Relaxed surfaces of FeIr2Mg2 (P4/nmm)

Miller indices refer to the conventional cell with roughly a = 3.0 Å, c = 16.0 Å. A slab's termination, or an adsorbate's site, needn't be the most stable one. Unless it was free, the lattice is the bulk crystal's, which may come from another functional.

A (001) slab (4 Fe, 8 Ir and 8 Mg atoms), relaxed in r2SCAN:
20
Lattice="3.0644 0 0 0 3.0644 0 0 0 43.7918" pbc="T T F"
Mg 2.298 2.298 7.169
Ir 0.766 0.766 8.616
Mg 2.298 2.298 10.191
Ir 0.766 0.766 11.857
Fe 2.298 2.298 13.224
Fe 0.766 0.766 14.68
Ir 2.298 2.298 16.046
Mg 0.766 0.766 17.723
Ir 2.298 2.298 19.296
Mg 0.766 0.766 20.775
Mg 2.298 2.298 23.016
Ir 0.766 0.766 24.495
Mg 2.298 2.298 26.069
Ir 0.766 0.766 27.745
Fe 2.298 2.298 29.112
Fe 0.766 0.766 30.567
Ir 2.298 2.298 31.934
Mg 0.766 0.766 33.6
Ir 2.298 2.298 35.177
Mg 0.766 0.766 36.623

A (001) slab (4 Fe, 8 Ir and 8 Mg atoms), relaxed in RPBE:
20
Lattice="3.091 0 0 0 3.091 0 0 0 44.6609" pbc="T T F"
Mg 2.318 2.318 7.196
Ir 0.773 0.773 8.683
Mg 2.318 2.318 10.316
Ir 0.773 0.773 12.037
Fe 2.318 2.318 13.43
Fe 0.773 0.773 14.876
Ir 2.318 2.318 16.266
Mg 0.773 0.773 17.999
Ir 2.318 2.318 19.63
Mg 0.773 0.773 21.157
Mg 2.318 2.318 23.504
Ir 0.773 0.773 25.031
Mg 2.318 2.318 26.662
Ir 0.773 0.773 28.395
Fe 2.318 2.318 29.785
Fe 0.773 0.773 31.231
Ir 2.318 2.318 32.623
Mg 0.773 0.773 34.345
Ir 2.318 2.318 35.979
Mg 0.773 0.773 37.465

A (001) slab with H added as an adsorbate (16 Fe, 1 H, 32 Ir and 32 Mg atoms, net moment 0.6 μB), relaxed in RPBE with the first 68 atoms held:
81
Lattice="6.182 0 0 0 6.182 0 0 0 44.6609" pbc="T T F"
Mg 2.318 2.318 5.946
Mg 5.409 2.318 5.946
Mg 2.318 5.409 5.946
Mg 5.409 5.409 5.946
Ir 0.773 0.773 7.433
Ir 3.864 0.773 7.433
Ir 0.773 3.864 7.433
Ir 3.864 3.864 7.433
Mg 2.318 2.318 9.066
Mg 5.409 2.318 9.066
Mg 2.318 5.409 9.066
Mg 5.409 5.409 9.066
Ir 0.773 0.773 10.787
Ir 3.864 0.773 10.787
Ir 0.773 3.864 10.787
Ir 3.864 3.864 10.787
Fe 2.318 2.318 12.18
Fe 5.409 2.318 12.18
Fe 2.318 5.409 12.18
Fe 5.409 5.409 12.18
Fe 0.773 0.773 13.626
Fe 3.864 0.773 13.626
Fe 0.773 3.864 13.626
Fe 3.864 3.864 13.626
Ir 2.318 2.318 15.016
Ir 5.409 2.318 15.016
Ir 2.318 5.409 15.016
Ir 5.409 5.409 15.016
Mg 0.773 0.773 16.749
Mg 3.864 0.773 16.749
Mg 0.773 3.864 16.749
Mg 3.864 3.864 16.749
Ir 2.318 2.318 18.38
Ir 5.409 2.318 18.38
Ir 2.318 5.409 18.38
Ir 5.409 5.409 18.38
Mg 0.773 0.773 19.907
Mg 3.864 0.773 19.907
Mg 0.773 3.864 19.907
Mg 3.864 3.864 19.907
Mg 2.318 2.318 22.254
Mg 5.409 2.318 22.254
Mg 2.318 5.409 22.254
Mg 5.409 5.409 22.254
Ir 0.773 0.773 23.781
Ir 3.864 0.773 23.781
Ir 0.773 3.864 23.781
Ir 3.864 3.864 23.781
Mg 2.318 2.318 25.412
Mg 5.409 2.318 25.412
Mg 2.318 5.409 25.412
Mg 5.409 5.409 25.412
Ir 0.773 0.773 27.145
Ir 3.864 0.773 27.145
Ir 0.773 3.864 27.145
Ir 3.864 3.864 27.145
Fe 2.318 2.318 28.535
Fe 5.409 2.318 28.535
Fe 2.318 5.409 28.535
Fe 5.409 5.409 28.535
Fe 0.773 0.773 29.981
Fe 3.864 0.773 29.981
Fe 0.773 3.864 29.981
Fe 3.864 3.864 29.981
Ir 2.318 2.318 31.373
Ir 5.409 2.318 31.373
Ir 2.318 5.409 31.373
Ir 5.409 5.409 31.373
Mg 0.78 0.78 33.083
Mg 3.856 0.78 33.083
Mg 0.78 3.856 33.083
Mg 3.856 3.856 33.083
Ir 5.409 2.318 34.707
Ir 2.318 5.409 34.707
Ir 5.409 5.409 34.657
Ir 2.318 2.318 34.762
Mg 0.732 0.732 36.169
Mg 3.904 0.732 36.169
Mg 0.732 3.904 36.169
Mg 3.904 3.904 36.169
H 2.318 2.318 36.436
